Relaxed structures from a DFT study of CHNC adsorbed on Ni-terminated δ-Ni2Si(100) (axes b < a < c)

They can include metastable forms and reference structures, such as a clean host or a free molecule. Learned potentials proposed many of the starting structures, and made any amorphous part.

A slab (C2HNNi48Si24), relaxed in rev-vdW-DF2 with the first 32 atoms held:
76
Lattice="10.2355 0 0 -0.551 10.2207 0 0 0 22.5" pbc="T T F"
Ni 0.311 1.679 6
Ni 7.85 4.234 6
Ni 5.154 6.789 6
Ni 2.457 9.344 6
Ni 4.737 0.949 6.646
Ni 2.041 3.504 6.646
Ni 9.58 6.059 6.646
Ni 6.883 8.614 6.646
Si 9.008 0.055 6.872
Si 6.311 2.61 6.872
Si 3.615 5.165 6.872
Si 0.918 7.72 6.872
Si 2.542 1.332 7.232
Si -0.155 3.887 7.232
Si 7.384 6.443 7.232
Si 4.687 8.998 7.232
Ni 8.507 2.226 7.459
Ni 5.81 4.782 7.459
Ni 3.114 7.337 7.459
Ni 0.417 9.892 7.459
Ni 6.777 0.401 8.104
Ni 4.081 2.956 8.104
Ni 1.384 5.511 8.104
Ni 8.923 8.067 8.104
Ni 0.762 2.154 8.508
Ni 8.3 4.709 8.508
Ni 5.604 7.264 8.508
Ni 2.907 9.819 8.508
Ni 9.268 0.329 9.154
Ni 6.571 2.884 9.154
Ni 3.874 5.439 9.154
Ni 1.178 7.994 9.154
Si 4.997 1.216 9.345
Si 2.296 3.763 9.254
Si 7.145 8.885 9.347
Si 9.834 6.344 9.356
Si 8.744 2.459 9.79
Si 6.045 5.025 9.774
Si 3.329 7.588 9.793
Si 0.639 10.12 9.786
Ni 2.784 1.574 9.927
Ni 0.08 4.143 9.883
Ni 7.615 6.682 9.934
Ni 4.926 9.246 9.924
Ni 7.19 0.853 10.544
Ni 9.319 8.486 10.531
Ni 4.528 3.39 10.553
Ni 1.771 5.965 10.571
Ni 7.887 4.256 11.046
Ni 5.189 6.843 11.041
Ni 0.381 1.712 11.07
Ni 2.505 9.416 11.063
Ni 2.066 3.48 11.45
Ni 4.704 0.971 11.586
Ni 9.585 6.006 11.599
Ni 6.86 8.597 11.578
Si 3.602 5.166 11.959
Ni 8.513 2.176 12.237
Si 6.296 2.555 12.199
Si -0.156 3.839 12.175
Ni 5.798 4.764 12.227
Ni 3.076 7.336 12.24
Si 4.668 9.005 12.245
Ni 0.36 9.791 12.187
Si 2.449 1.263 12.274
Si 7.377 6.423 12.254
Si 0.84 7.593 12.33
Si 8.383 10.179 12.299
Ni 6.74 0.375 12.902
Ni 8.876 8.003 12.915
Ni 4.129 2.952 12.968
Ni 1.424 5.342 12.989
C 2.931 1.787 14.034
C 2.071 4.09 14.09
N 2.549 3.038 14.51
H 3.326 1.098 14.786

A slab (C2HNNi48Si24), relaxed in rev-vdW-DF2 with the first 32 atoms held:
76
Lattice="10.2355 0 0 -0.551 10.2207 0 0 0 22.5" pbc="T T F"
Ni 0.311 1.679 6
Ni 7.85 4.234 6
Ni 5.154 6.789 6
Ni 2.457 9.344 6
Ni 4.737 0.949 6.646
Ni 2.041 3.504 6.646
Ni 9.58 6.059 6.646
Ni 6.883 8.614 6.646
Si 9.008 0.055 6.872
Si 6.311 2.61 6.872
Si 3.615 5.165 6.872
Si 0.918 7.72 6.872
Si 2.542 1.332 7.232
Si -0.155 3.887 7.232
Si 7.384 6.443 7.232
Si 4.687 8.998 7.232
Ni 8.507 2.226 7.459
Ni 5.81 4.782 7.459
Ni 3.114 7.337 7.459
Ni 0.417 9.892 7.459
Ni 6.777 0.401 8.104
Ni 4.081 2.956 8.104
Ni 1.384 5.511 8.104
Ni 8.923 8.067 8.104
Ni 0.762 2.154 8.508
Ni 8.3 4.709 8.508
Ni 5.604 7.264 8.508
Ni 2.907 9.819 8.508
Ni 9.268 0.329 9.154
Ni 6.571 2.884 9.154
Ni 3.874 5.439 9.154
Ni 1.178 7.994 9.154
Si 4.976 1.228 9.348
Si 9.844 6.314 9.343
Si 7.127 8.872 9.311
Si 2.301 3.777 9.37
Si 8.754 2.493 9.748
Si 0.673 10.152 9.735
Si 6.045 5.033 9.792
Si 3.351 7.59 9.794
Ni 7.632 6.691 9.933
Ni 4.924 9.26 9.93
Ni 2.774 1.587 9.963
Ni 0.088 4.133 9.959
Ni 7.152 0.937 10.543
Ni 4.486 3.42 10.538
Ni 1.831 5.939 10.535
Ni 9.436 8.482 10.539
Ni 0.324 1.671 11.043
Ni 5.238 6.875 11.034
Ni 7.89 4.196 11.069
Ni 2.384 9.382 11.094
Ni 4.713 0.897 11.59
Ni 1.995 3.458 11.61
Ni 9.536 6.046 11.584
Ni 6.903 8.62 11.559
Si 9.009 0.058 11.689
Si 0.896 7.651 12.141
Si 6.229 2.578 12.153
Ni 5.776 4.796 12.204
Ni 3.134 7.302 12.201
Si 2.501 1.287 12.31
Si -0.197 3.855 12.301
Si 3.527 5.074 12.313
Si 7.391 6.457 12.293
Si 4.713 8.998 12.276
Ni 8.467 2.178 12.508
Ni 0.35 9.867 12.568
Ni 4.053 2.902 12.883
Ni 1.33 5.488 12.881
Ni 6.829 0.45 12.964
Ni 8.955 8.089 12.984
C 9.28 9.669 13.965
C 8.203 1.225 14.217
N 9.102 0.281 14.536
H 7.798 1.797 15.065

A slab (C2HNNi48Si24), relaxed in rev-vdW-DF2 with the first 32 atoms held:
76
Lattice="10.2355 0 0 -0.551 10.2207 0 0 0 22.5" pbc="T T F"
Ni 0.311 1.679 6
Ni 7.85 4.234 6
Ni 5.154 6.789 6
Ni 2.457 9.344 6
Ni 4.737 0.949 6.646
Ni 2.041 3.504 6.646
Ni 9.58 6.059 6.646
Ni 6.883 8.614 6.646
Si 9.008 0.055 6.872
Si 6.311 2.61 6.872
Si 3.615 5.165 6.872
Si 0.918 7.72 6.872
Si 2.542 1.332 7.232
Si -0.155 3.887 7.232
Si 7.384 6.443 7.232
Si 4.687 8.998 7.232
Ni 8.507 2.226 7.459
Ni 5.81 4.782 7.459
Ni 3.114 7.337 7.459
Ni 0.417 9.892 7.459
Ni 6.777 0.401 8.104
Ni 4.081 2.956 8.104
Ni 1.384 5.511 8.104
Ni 8.923 8.067 8.104
Ni 0.762 2.154 8.508
Ni 8.3 4.709 8.508
Ni 5.604 7.264 8.508
Ni 2.907 9.819 8.508
Ni 9.268 0.329 9.154
Ni 6.571 2.884 9.154
Ni 3.874 5.439 9.154
Ni 1.178 7.994 9.154
Si 4.99 1.226 9.329
Si 2.3 3.771 9.344
Si 9.834 6.333 9.343
Si 7.146 8.89 9.361
Si 8.746 2.461 9.791
Si 6.042 5.024 9.774
Si 3.331 7.586 9.781
Si 0.634 10.127 9.781
Ni 0.085 4.134 9.927
Ni 7.608 6.688 9.937
Ni 4.921 9.25 9.907
Ni 2.777 1.58 9.959
Ni 7.189 0.854 10.538
Ni 1.809 5.953 10.538
Ni 9.322 8.481 10.527
Ni 4.529 3.392 10.56
Ni 7.9 4.264 11.045
Ni 5.168 6.829 11.029
Ni 0.375 1.723 11.063
Ni 2.471 9.392 11.058
Ni 4.692 0.903 11.583
Ni 2.057 3.472 11.579
Ni 9.562 6.026 11.573
Ni 6.839 8.612 11.6
Si 6.316 2.609 12.126
Ni 8.508 2.174 12.243
Si -0.156 3.86 12.246
Ni 5.793 4.789 12.214
Si 3.552 5.152 12.153
Ni 3.056 7.328 12.238
Si 4.657 8.929 12.206
Ni 0.318 9.819 12.187
Si 2.446 1.237 12.301
Si 7.372 6.43 12.258
Si 0.825 7.631 12.291
Si 8.341 10.179 12.321
Ni 1.352 5.466 12.898
Ni 8.872 8.005 12.916
Ni 6.646 0.394 12.951
Ni 4.062 3.037 12.953
C 5.204 1.4 13.532
C 2.952 1.734 14.067
N 4.278 1.646 14.43
H 2.265 2.063 14.853

A slab (C2HNNi48Si24), relaxed in rev-vdW-DF2 with the first 32 atoms held:
76
Lattice="10.2355 0 0 -0.551 10.2207 0 0 0 22.5" pbc="T T F"
Ni 0.311 1.679 6
Ni 7.85 4.234 6
Ni 5.154 6.789 6
Ni 2.457 9.344 6
Ni 4.737 0.949 6.646
Ni 2.041 3.504 6.646
Ni 9.58 6.059 6.646
Ni 6.883 8.614 6.646
Si 9.008 0.055 6.872
Si 6.311 2.61 6.872
Si 3.615 5.165 6.872
Si 0.918 7.72 6.872
Si 2.542 1.332 7.232
Si -0.155 3.887 7.232
Si 7.384 6.443 7.232
Si 4.687 8.998 7.232
Ni 8.507 2.226 7.459
Ni 5.81 4.782 7.459
Ni 3.114 7.337 7.459
Ni 0.417 9.892 7.459
Ni 6.777 0.401 8.104
Ni 4.081 2.956 8.104
Ni 1.384 5.511 8.104
Ni 8.923 8.067 8.104
Ni 0.762 2.154 8.508
Ni 8.3 4.709 8.508
Ni 5.604 7.264 8.508
Ni 2.907 9.819 8.508
Ni 9.268 0.329 9.154
Ni 6.571 2.884 9.154
Ni 3.874 5.439 9.154
Ni 1.178 7.994 9.154
Si 9.845 6.318 9.329
Si 7.128 8.878 9.297
Si 4.977 1.23 9.354
Si 2.305 3.772 9.36
Si 0.666 10.153 9.729
Si 8.733 2.479 9.784
Si 6.039 5.034 9.785
Si 3.346 7.584 9.797
Ni 0.088 4.129 9.937
Ni 7.638 6.699 9.905
Ni 4.911 9.245 9.933
Ni 2.778 1.581 9.969
Ni 7.115 0.88 10.55
Ni 4.499 3.415 10.542
Ni 1.83 5.937 10.535
Ni 9.429 8.506 10.557
Ni 0.364 1.675 11.049
Ni 7.886 4.296 11.033
Ni 5.229 6.857 11.052
Ni 2.367 9.381 11.103
Ni 6.909 8.604 11.529
Ni 4.711 0.89 11.6
Ni 2.013 3.477 11.597
Ni 9.564 6.05 11.565
Si 8.99 0.07 11.755
Si 0.904 7.664 12.137
Ni 8.475 2.236 12.207
Si 6.221 2.547 12.222
Ni 5.784 4.769 12.219
Si 7.395 6.435 12.236
Ni 3.137 7.306 12.214
Si 2.495 1.291 12.309
Si -0.165 3.878 12.276
Si 3.543 5.079 12.301
Si 4.711 8.994 12.279
Ni 0.314 9.875 12.588
Ni 4.038 2.903 12.896
Ni 1.345 5.503 12.888
Ni 6.827 0.382 12.987
Ni 8.996 8.049 12.98
C 8.004 0.078 14.309
C 9.718 9.364 14.276
N 8.527 9.885 14.706
H 0.168 9.073 15.083

A slab (C2HNNi48Si24), relaxed in rev-vdW-DF2 with the first 32 atoms held:
76
Lattice="10.2355 0 0 -0.551 10.2207 0 0 0 22.5" pbc="T T F"
Ni 0.311 1.679 6
Ni 7.85 4.234 6
Ni 5.154 6.789 6
Ni 2.457 9.344 6
Ni 4.737 0.949 6.646
Ni 2.041 3.504 6.646
Ni 9.58 6.059 6.646
Ni 6.883 8.614 6.646
Si 9.008 0.055 6.872
Si 6.311 2.61 6.872
Si 3.615 5.165 6.872
Si 0.918 7.72 6.872
Si 2.542 1.332 7.232
Si -0.155 3.887 7.232
Si 7.384 6.443 7.232
Si 4.687 8.998 7.232
Ni 8.507 2.226 7.459
Ni 5.81 4.782 7.459
Ni 3.114 7.337 7.459
Ni 0.417 9.892 7.459
Ni 6.777 0.401 8.104
Ni 4.081 2.956 8.104
Ni 1.384 5.511 8.104
Ni 8.923 8.067 8.104
Ni 0.762 2.154 8.508
Ni 8.3 4.709 8.508
Ni 5.604 7.264 8.508
Ni 2.907 9.819 8.508
Ni 9.268 0.329 9.154
Ni 6.571 2.884 9.154
Ni 3.874 5.439 9.154
Ni 1.178 7.994 9.154
Si 4.994 1.221 9.348
Si 2.309 3.77 9.317
Si 9.835 6.331 9.307
Si 7.133 8.892 9.313
Si 8.732 2.47 9.788
Si 6.041 5.019 9.787
Si 3.338 7.568 9.793
Si 0.639 10.127 9.793
Ni 2.773 1.577 9.926
Ni 0.088 4.13 9.894
Ni 7.613 6.695 9.908
Ni 4.917 9.243 9.925
Ni 7.185 0.859 10.534
Ni 4.516 3.392 10.539
Ni 1.802 5.922 10.581
Ni 9.317 8.506 10.561
Ni 7.908 4.293 11.048
Ni 2.481 9.373 11.045
Ni 0.341 1.705 11.059
Ni 5.191 6.822 11.058
Ni 2.03 3.491 11.543
Ni 9.565 6.043 11.519
Ni 6.876 8.601 11.533
Ni 4.703 0.913 11.579
Si 0.846 7.647 12.115
Si 8.94 0.016 12.2
Ni 8.467 2.224 12.228
Si -0.152 3.867 12.205
Ni 5.821 4.748 12.226
Si 3.59 5.095 12.212
Si 7.383 6.457 12.236
Ni 3.085 7.309 12.233
Si 2.513 1.319 12.253
Si 6.225 2.52 12.283
Si 4.679 8.967 12.251
Ni 0.389 9.857 12.255
Ni 6.747 0.348 12.885
Ni 4.034 2.921 12.892
Ni 1.379 5.443 12.997
Ni 8.866 8.082 13.005
C 0.648 5.976 14.513
C 9.242 7.705 14.754
N -0.145 6.717 15.072
H 8.863 8.275 15.616
